Relaxed structures: LaSi2 on InAs(110)

The contact is strained to fit the semiconductor's face, in one or more orientations, and the learned potential PET-MAD chose the terminations. DFT then relaxed each cell, with the semiconductor's middle held.

A periodic cell with two interfaces (As51In47La38Si60), relaxed in r2SCAN:
196
Lattice="8.6379 0 0 0 12.2159 0 -2.4031 2.4247 46.8556" pbc="T T T"
As 2.159 1.527 1.08
As 6.478 1.527 1.08
In 0 6.108 1.08
In 4.319 6.108 1.08
As 2.159 7.635 1.08
As 6.478 7.635 1.08
In 0 12.216 1.08
In 4.319 12.216 1.08
In 2.159 3.054 3.239
In 6.478 3.054 3.239
As 0 4.581 3.239
As 4.319 4.581 3.239
In 2.159 9.162 3.239
In 6.478 9.162 3.239
As 0 10.689 3.239
As 4.319 10.689 3.239
As 2.159 1.527 5.399
As 6.478 1.527 5.399
In 0 6.108 5.399
In 4.319 6.108 5.399
As 2.159 7.635 5.399
As 6.478 7.635 5.399
In 0 12.216 5.399
In 4.319 12.216 5.399
In 6.476 3.11 7.508
In 2.157 3.016 7.572
As 0.024 4.568 7.568
As 4.29 4.568 7.568
In 2.157 9.131 7.569
In 6.476 9.148 7.58
As -0.002 10.694 7.559
As 4.316 10.694 7.559
As 6.473 1.649 9.703
As 2.155 7.528 9.715
As 6.474 7.579 9.717
In -0.083 12.245 9.717
In 4.393 12.244 9.718
As 2.155 1.509 9.761
In -0.043 6.051 9.758
In 4.352 6.051 9.758
In 2.154 9.614 11.326
As -0.205 10.632 11.743
As 4.513 10.631 11.746
In 2.152 3.191 11.798
In 6.471 3.199 11.828
In 6.473 8.712 12.15
As -0.006 4.764 12.182
As 4.309 4.763 12.181
As 2.148 1.036 13.715
As 6.472 1.008 13.736
As 2.151 8.865 13.998
La 0.037 11.161 14.69
La 4.262 11.161 14.693
La 0.004 3.046 14.846
La 4.299 3.045 14.845
La -0.1 7.003 14.764
La 4.4 7.001 14.763
Si 2.151 5.088 16.041
Si 6.468 9.092 15.972
Si 2.151 1.01 16.097
Si 6.47 1.035 16.099
Si 6.468 5.024 16.11
Si 2.15 9.083 16.278
Si -0.01 0.966 17.105
Si 4.311 0.965 17.104
Si -0.001 5.061 17.145
Si 4.301 5.058 17.144
Si -0.081 9.095 17.12
Si 4.38 9.092 17.12
La 2.15 3.032 18.423
La 6.468 3.016 18.436
La 6.47 7.067 18.42
La 6.467 11.146 18.367
La 2.149 11.159 18.411
La 2.151 7.048 18.474
Si -0.013 9.108 19.524
Si 4.31 9.109 19.526
Si -0.012 13.198 19.503
Si 4.31 13.2 19.502
Si -0.019 5.035 19.574
Si 4.319 5.036 19.574
Si -0.002 2.99 20.827
Si 4.301 2.99 20.824
Si -0.025 7.077 20.828
Si 4.327 7.078 20.829
Si -0.014 11.16 20.778
Si 4.32 11.159 20.777
La 2.153 9.119 21.94
La 6.469 9.119 21.933
La 2.153 5.031 21.991
La 6.468 5.028 22.001
La 2.152 13.188 21.954
La 6.468 13.188 21.95
Si -0.006 3 23.235
Si 4.308 3.002 23.235
Si -0.005 7.076 23.219
Si 4.306 7.071 23.222
Si -0.012 11.145 23.175
Si 4.313 11.146 23.175
Si 2.156 2.994 24.327
Si 6.464 2.99 24.334
Si 2.152 7.077 24.306
Si 6.469 7.088 24.297
Si 2.151 11.146 24.278
Si 6.471 11.146 24.27
La -0.009 9.116 25.54
La 4.311 9.115 25.534
La -0.011 5.03 25.569
La 4.316 5.028 25.577
La -0.01 13.174 25.553
La 4.314 13.174 25.556
Si 2.152 2.993 26.725
Si 6.468 3.005 26.735
Si 2.156 7.06 26.708
Si 6.466 7.054 26.692
Si 6.474 11.149 26.693
Si 2.147 11.153 26.707
Si 2.15 5.036 28.007
Si 6.468 5.037 28.016
Si 2.152 9.1 27.967
Si 6.457 9.097 27.963
Si 2.149 13.173 28
Si 6.467 13.173 28.002
La -0.009 3.018 29.114
La 4.304 3.019 29.122
La -0.014 7.075 29.111
La 4.312 7.058 29.127
La -0.01 11.109 29.105
La 4.306 11.117 29.105
Si 2.182 5.037 30.433
Si 2.146 9.063 30.389
Si 6.477 9.062 30.412
Si 2.154 13.194 30.386
Si 6.453 13.174 30.384
Si 6.423 5.062 30.459
Si -0.036 13.183 31.35
Si 0.006 5.067 31.401
Si 4.319 13.177 31.384
Si -0.027 9.077 31.49
Si 4.32 9.09 31.45
Si 4.283 5.035 31.55
La 2.186 11.129 32.633
La 2.129 2.968 32.746
La 6.474 3.017 32.752
La 2.159 7.083 32.775
La 6.451 11.075 32.758
La 6.417 7.064 32.858
As 0.017 13.004 33.686
As 4.319 13.121 33.741
As -0.027 5.061 33.753
As 4.23 5.045 34.08
In 0.473 9.427 35.04
In 3.61 9.236 35.142
As 6.359 9.079 35.21
In -0.846 2.351 35.864
La 4.441 2.714 36.286
La 1.125 4.865 36.61
In -1.391 6.953 36.715
As 1.709 13.759 36.834
As 2.184 7.579 36.879
In 3.86 11.463 36.961
In -0.014 11.423 37.102
In 4.515 6.183 37.219
As 6.263 12.848 37.359
As 4.055 4.045 39.133
As -0.274 4.124 39.192
In 6.174 8.408 39.156
As 4.106 10.121 39.302
In 1.817 2.484 39.354
In 6.309 2.457 39.37
In 1.951 8.619 39.356
As -0.28 10.011 39.36
In -0.244 5.479 41.457
In 4.075 5.479 41.457
As 1.916 7.006 41.457
As 6.235 7.006 41.457
In -0.244 11.587 41.457
In 4.075 11.587 41.457
As 1.916 13.114 41.457
As 6.235 13.114 41.457
In 1.916 2.425 43.616
In 6.235 2.425 43.616
As -0.244 3.952 43.616
As 4.075 3.952 43.616
In 1.916 8.533 43.616
In 6.235 8.533 43.616
As -0.244 10.06 43.616
As 4.075 10.06 43.616
In -0.244 5.479 45.776
In 4.075 5.479 45.776
As 1.916 7.006 45.776
As 6.235 7.006 45.776
In -0.244 11.587 45.776
In 4.075 11.587 45.776
As 1.916 13.114 45.776
As 6.235 13.114 45.776

A periodic cell with two interfaces (As39In35La22Si32), relaxed in r2SCAN:
128
Lattice="0 6.1079 0 -12.9569 0 0 3.894 -0.1038 43.1613" pbc="T T T"
In -8.638 0 1.08
In -4.319 0 1.08
In 0 0 1.08
As -10.797 1.527 1.08
As -6.478 1.527 1.08
As -2.159 1.527 1.08
In -10.797 3.054 3.239
In -6.478 3.054 3.239
In -2.159 3.054 3.239
As -8.638 4.581 3.239
As -4.319 4.581 3.239
As 0 4.581 3.239
In -8.638 0 5.399
In -4.319 0 5.399
In 0 0 5.399
As -10.797 1.527 5.399
As -6.478 1.527 5.399
As -2.159 1.527 5.399
In -10.803 3.106 7.51
In -2.148 3.073 7.522
As -4.37 4.5 7.51
As -0.018 4.616 7.518
As -8.62 4.598 7.641
In -6.54 2.92 7.68
As -10.922 1.561 9.631
In -4.309 6.002 9.616
In -0.15 0.062 9.669
As -2.201 1.789 9.822
In -8.754 -0.01 9.86
As -6.491 1.506 9.98
In -1.314 4.169 11.346
In -11.648 3.075 11.746
La -4.244 2.05 12.094
As -9.501 4.732 12.113
As -3.766 5.009 12.123
In -7.476 3.107 12.849
In -11.272 0.487 12.97
As -0.04 5.239 14.741
As -9.619 2.185 14.806
As -3.124 2.179 14.816
As -6.398 5.272 14.811
La -3.237 5.209 15.491
La 0.086 2.198 15.652
La -9.488 5.17 15.709
La -6.351 2.14 15.855
Si -9.444 2.054 17.119
Si -3.047 2.085 17.117
Si -6.287 5.131 17.121
Si 0.294 5.141 17.05
Si -4.729 0.61 18.043
Si -11.221 0.688 18.014
Si -1.505 3.752 17.969
Si -7.985 3.711 18.078
La -1.404 0.623 19.206
La -11.149 3.675 19.233
La -4.658 3.665 19.247
La -7.895 0.604 19.287
Si 1.817 0.623 20.344
Si -1.422 3.676 20.302
Si -4.654 0.607 20.362
Si -7.909 3.674 20.395
Si 0.193 2.149 21.429
Si -3.026 5.203 21.416
Si -6.283 2.153 21.46
Si -9.535 5.201 21.465
La -3.037 2.143 22.571
La -9.529 2.151 22.61
La -6.292 5.208 22.605
La 0.199 5.198 22.577
Si 0.205 2.153 23.73
Si -3.045 5.2 23.708
Si -6.301 2.153 23.753
Si -9.524 5.211 23.765
Si -1.425 0.618 24.786
Si -4.666 3.668 24.814
Si -7.901 0.628 24.861
Si 1.826 3.684 24.858
La -4.668 0.615 25.923
La -1.432 3.666 25.911
La 1.807 0.623 25.965
La -7.883 3.688 25.987
Si -1.38 0.643 27.104
Si -4.598 3.688 27.138
Si -7.782 0.652 27.187
Si 1.908 3.757 27.186
Si -9.555 2.055 28.095
Si -3.065 2.089 28.065
Si 0.082 5.109 28.103
Si -6.249 5.158 28.16
La -3.007 5.213 29.504
La -6.116 2.2 29.614
La 0.208 2.186 29.565
La -9.36 5.244 29.785
As -9.299 2.211 30.364
As -2.979 2.173 30.358
As 0.412 5.273 30.372
As -6.138 5.271 30.47
As -0.266 2.297 32.499
In -1.426 5.908 32.626
As -9.434 5.043 33.193
La -9.028 2.105 33.29
In -5.664 3.657 33.332
In -2.763 2.998 33.403
In 1.037 4.083 33.97
In -4.886 5.77 35.361
As -6.869 1.573 35.459
As 1.82 1.674 35.516
In -0.312 0.006 35.619
As -2.653 1.312 35.6
In -8.982 -0.085 35.707
In -6.903 2.95 37.763
In -2.584 2.95 37.763
In 1.735 2.95 37.763
As -9.063 4.477 37.763
As -4.744 4.477 37.763
As -0.425 4.477 37.763
As -6.903 1.423 39.922
As -2.584 1.423 39.922
As 1.734 1.423 39.922
In -9.063 6.004 39.922
In -4.744 6.004 39.922
In -0.425 6.004 39.922
In -6.903 2.95 42.082
In -2.584 2.95 42.082
In 1.735 2.95 42.082
As -9.063 4.477 42.082
As -4.744 4.477 42.082
As -0.425 4.477 42.082
